Relaxed surfaces of Zr3TlN (Pm-3m)

Miller indices refer to the conventional cell with roughly a = 4.5 Å. A slab's termination, or an adsorbate's site, needn't be the most stable one. Unless it was free, the lattice is the bulk crystal's, which may come from another functional.

A (100) slab (3 N, 3 Tl and 9 Zr atoms), relaxed in r2SCAN with the first 5 atoms held:
15
Lattice="4.5107 0 0 0 4.5107 0 0 0 26.2767" pbc="T T F"
Tl 0 0 12.011
Zr 2.255 2.255 12.011
Zr 2.255 0 14.266
Zr 0 2.255 14.266
N 2.255 2.255 14.266
Tl 0 0 7.478
Zr 2.255 2.255 7.571
N 2.255 2.255 9.711
Zr 2.255 0 9.829
Zr 0 2.255 9.829
Tl 0 0 16.513
Zr 2.255 2.255 16.505
Zr 2.255 0 18.64
Zr 0 2.255 18.64
N 2.255 2.255 18.908

A (111) slab (12 N, 12 Tl and 36 Zr atoms), relaxed in r2SCAN with the first 22 atoms held:
60
Lattice="6.3791 0 0 0 11.0489 0 0 0 30.6255" pbc="T T F"
N 0 3.683 12.708
N 3.19 9.207 12.708
Zr 0 1.841 14.011
Tl 3.19 1.841 14.011
Zr 1.595 4.604 14.011
Zr 4.784 4.604 14.011
Tl 0 7.366 14.011
Zr 3.19 7.366 14.011
Zr 1.595 10.128 14.011
Zr 4.784 10.128 14.011
N 0 0 15.313
N 3.19 5.524 15.313
Zr 1.595 0.921 16.615
Zr 4.784 0.921 16.615
Tl 0 3.683 16.615
Zr 3.19 3.683 16.615
Zr 1.595 6.445 16.615
Zr 4.784 6.445 16.615
Zr 0 9.207 16.615
Tl 3.19 9.207 16.615
N 3.19 1.841 17.917
N 0 7.366 17.917
N 0 11.039 7.906
Tl 0 3.711 8.574
Tl 3.19 9.158 8.616
Zr 1.626 0.92 8.701
Zr 4.753 0.92 8.701
Zr 0 9.162 8.713
Zr 1.548 6.476 8.834
Zr 4.831 6.476 8.834
Zr 3.19 3.63 8.866
N 3.19 1.83 10.062
N 0 7.375 10.102
Tl 0 0.007 11.352
Zr 1.597 2.751 11.413
Zr 4.782 2.751 11.413
Zr 0 5.526 11.425
Tl 3.19 5.519 11.353
Zr 1.592 8.288 11.415
Zr 4.787 8.288 11.415
Zr 3.19 11.041 11.388
Zr 1.593 2.773 19.212
Zr 4.786 2.773 19.212
Zr 0 5.532 19.237
Zr 1.597 8.285 19.21
Zr 4.782 8.285 19.21
Zr 3.19 11.047 19.2
Tl 0 0.005 19.273
Tl 3.19 5.517 19.273
N 3.19 9.199 20.524
N 0 3.694 20.564
Zr 0 1.894 21.76
Zr 1.641 10.098 21.791
Zr 4.738 10.098 21.791
Zr 1.563 4.605 21.924
Zr 4.816 4.605 21.924
Zr 3.19 7.411 21.913
Tl 0 7.415 22.009
Tl 3.19 1.814 22.052
N 3.19 5.534 22.72

A (110) slab (5 N, 5 Tl and 15 Zr atoms), relaxed in r2SCAN with the first 13 atoms held:
25
Lattice="4.5107 0 0 0 6.3791 0 0 0 30.9477" pbc="T T F"
Tl 0 0 12.284
Zr 0 3.19 12.284
N 2.255 3.19 12.284
Zr 2.255 1.595 13.879
Zr 2.255 4.784 13.879
Zr 0 0 15.474
N 2.255 0 15.474
Tl 0 3.19 15.474
Zr 2.255 1.595 17.069
Zr 2.255 4.784 17.069
Tl 0 0 18.663
Zr 0 3.19 18.663
N 2.255 3.19 18.663
Zr 2.255 1.509 7.889
Tl 0 3.002 9.067
Zr 0 6.092 9.137
N 2.255 6.249 9.054
Zr 2.255 4.598 10.525
Zr 2.255 1.433 10.814
Zr 2.255 1.433 20.133
Zr 2.255 4.598 20.423
Zr 0 6.092 21.81
Tl 0 3.002 21.88
N 2.255 6.249 21.894
Zr 2.255 1.509 23.059

A (211) slab (6 N, 6 Tl and 18 Zr atoms), relaxed in r2SCAN with the first 10 atoms held:
30
Lattice="6.3791 0 0 0 7.8127 0 0 0 25.1282" pbc="T T F"
Zr 1.595 2.604 11.183
Zr 4.784 2.604 11.183
N 0 1.302 12.104
Tl 0 5.208 12.104
Zr 3.19 5.208 12.104
Zr 1.595 0 13.024
Zr 4.784 0 13.024
Zr 0 2.604 13.945
Tl 3.19 2.604 13.945
N 3.19 6.511 13.945
Zr 1.599 0.186 7.838
Zr 4.78 0.186 7.838
Tl 0 2.685 8.319
Zr 3.19 2.887 8.278
N 0 6.552 8.322
Zr 1.558 5.242 9.239
Zr 4.821 5.242 9.239
N 3.19 3.904 10.188
Tl 3.19 0.019 10.333
Zr 0 7.727 10.352
Zr 1.577 5.172 14.802
Zr 4.802 5.172 14.802
N 0 3.847 15.809
Tl 0 7.806 15.823
Zr 3.19 7.623 15.927
Zr 1.564 2.523 16.781
Zr 4.815 2.523 16.781
N 3.19 1.384 17.23
Zr 0 5.211 17.4
Tl 3.19 4.995 17.58
